Relaxed structures from a DFT study of the aqueous equilibrium [InCl3(H2O)3] + Cl⁻ ⇌ [InCl4(H2O)2]⁻ + H2O

They can include metastable forms and fragments. Learned potentials proposed many of the starting structures.

A dissolved species (4 Cl and 1 In atoms, charge -1, singlet), relaxed in B3LYP-D4 in a continuum of water:
5
pbc="F F F"
In 0 0 0
Cl 0.371 2.377 -0.126
Cl 1.232 -1.104 -1.75
Cl -2.347 -0.465 -0.268
Cl 0.745 -0.808 2.144

A dissolved species (4 Cl, 4 H, 1 In and 2 O atoms, charge -1, singlet), relaxed in B3LYP-D4 in a continuum of water:
11
pbc="F F F"
In -0.534 -0.206 0.556
Cl -2.861 -1.049 0.304
Cl -1.063 2.221 0.317
Cl 0.617 -2.383 0.133
Cl -0.336 -0.234 3.038
O 1.701 0.61 0.377
O -0.322 -0.044 -1.819
H 1.842 1.45 0.845
H 2.356 -0.005 0.745
H -0.983 0.539 -2.228
H -0.418 -0.901 -2.267

A dissolved species (4 Cl, 4 H, 1 In and 2 O atoms, charge -1, singlet), relaxed in B3LYP-D4 in a continuum of water:
11
pbc="F F F"
In -0.678 -0.253 0.542
Cl -2.91 -1.326 0.337
Cl -1.404 2.08 0.035
Cl 0.676 -2.349 0.376
Cl -0.542 -0.006 3.015
O 1.491 0.746 0.333
O -0.44 -0.332 -1.832
H 1.541 1.628 0.738
H 2.191 0.226 0.762
H 0.269 -0.942 -2.099
H -0.193 0.53 -2.207

A dissolved species (4 Cl, 2 H, 1 In and 1 O atoms, charge -1, singlet), relaxed in B3LYP-D4 in a continuum of water:
8
pbc="F F F"
In -0.276 -0.239 -0.751
Cl -0.909 -1.073 -3.004
Cl -0.379 2.138 -1.257
Cl 1.95 -1.215 -0.623
Cl -2.018 -1.383 0.501
O 0.222 0.64 1.489
H 1.019 1.196 1.508
H 0.392 -0.064 2.136

A dissolved species (4 Cl, 2 H, 1 In and 1 O atoms, charge -1, singlet), relaxed in B3LYP-D4 in a continuum of water:
8
pbc="F F F"
In -0.415 -0.586 -0.427
Cl -1.695 1.439 -0.873
Cl -0.3 -1.563 1.802
Cl -2.019 -2.206 -1.404
Cl 1.468 -1 -1.899
O 1.092 1.056 0.646
H 1.13 0.903 1.605
H 0.739 1.957 0.551

A dissolved species with 12 outer waters (4 Cl, 28 H, 1 In and 14 O atoms, charge -1, singlet), relaxed in B3LYP-D4 in a continuum of water:
47
pbc="F F F"
In -1.846 -0.56 0.201
Cl -4.025 -1.638 -0.34
Cl -2.814 1.772 -0.169
Cl -0.74 -2.861 0.453
Cl -2.149 -0.36 2.721
O 0.189 0.341 0.352
O -1.248 -0.564 -2.007
H 0.338 1.322 0.316
H 0.845 -0.014 1.008
H -0.318 -0.887 -2.158
H -1.271 0.349 -2.424
O -1.262 1.909 -2.988
H -1.797 2.263 -2.253
H -0.336 2.194 -2.781
O 2.268 1.99 2.605
H 2.366 1.029 2.403
H 3.066 2.252 3.088
O 2.115 -0.648 1.975
H 1.588 -1.211 2.592
H 2.413 -1.247 1.251
O -2.625 -2.589 -3.319
H -2.197 -1.784 -2.948
H -3.303 -2.798 -2.656
O 0.404 -2.169 3.529
H 0.246 -2.869 2.873
H -0.389 -1.602 3.431
O 1.31 2.589 -2.318
H 1.837 1.779 -2.402
H 1.24 2.741 -1.345
O -0.275 -3.939 -2.616
H -1.127 -3.579 -2.958
H -0.384 -3.865 -1.649
O 1.199 -1.626 -2.535
H 1.587 -1.342 -3.377
H 0.784 -2.509 -2.712
O -1.266 3.901 1.715
H -0.99 3.35 2.487
H -1.864 3.316 1.21
O 2.445 -2.419 -0.131
H 1.584 -2.784 0.148
H 2.224 -2.025 -1.003
O 0.944 2.947 0.379
H 0.179 3.42 0.791
H 1.554 2.752 1.126
O -0.322 2.197 3.677
H 0.605 2.094 3.364
H -0.78 1.383 3.393

A dissolved species with 12 outer waters (4 Cl, 24 H, 1 In and 12 O atoms, charge -1, singlet), relaxed in B3LYP-D4 in a continuum of water:
41
pbc="F F F"
In -1.54 -2.571 -1.368
Cl -3.188 -0.838 -2.052
Cl 0.629 -2.689 -2.517
Cl -2.586 -4.306 -2.819
Cl -1.972 -3.732 0.739
O -0.55 -1.014 -0.033
H -1.102 -0.791 0.768
H -0.303 -0.134 -0.444
O 0.15 1.368 -0.996
H -0.677 1.848 -1.237
H 0.543 1.805 -0.202
O 1.71 -1.192 3.742
H 1.778 -1.493 2.797
H 1.256 -1.911 4.206
O -4.261 0.41 0.791
H -4.038 0.062 -0.094
H -4.323 1.37 0.67
O -2.292 2.328 -1.792
H -2.64 1.422 -1.902
H -2.826 2.707 -1.076
O 3.332 0.363 0.189
H 3.038 0.305 -0.747
H 2.748 1.049 0.583
O 0.117 1.006 3.269
H 0.677 0.228 3.511
H -0.693 0.605 2.886
O 1.455 2.169 1.25
H 1.658 3.085 1.488
H 0.963 1.78 2.027
O 1.909 -1.828 1.11
H 2.485 -1.091 0.792
H 1.035 -1.624 0.711
O -2.026 -0.374 2.112
H -2.872 -0.05 1.708
H -2.257 -1.188 2.585
O 2.148 0.192 -2.378
H 1.79 -0.715 -2.43
H 1.397 0.712 -1.997
O 2.871 1.049 -4.904
H 3.832 0.936 -4.947
H 2.626 0.743 -3.999
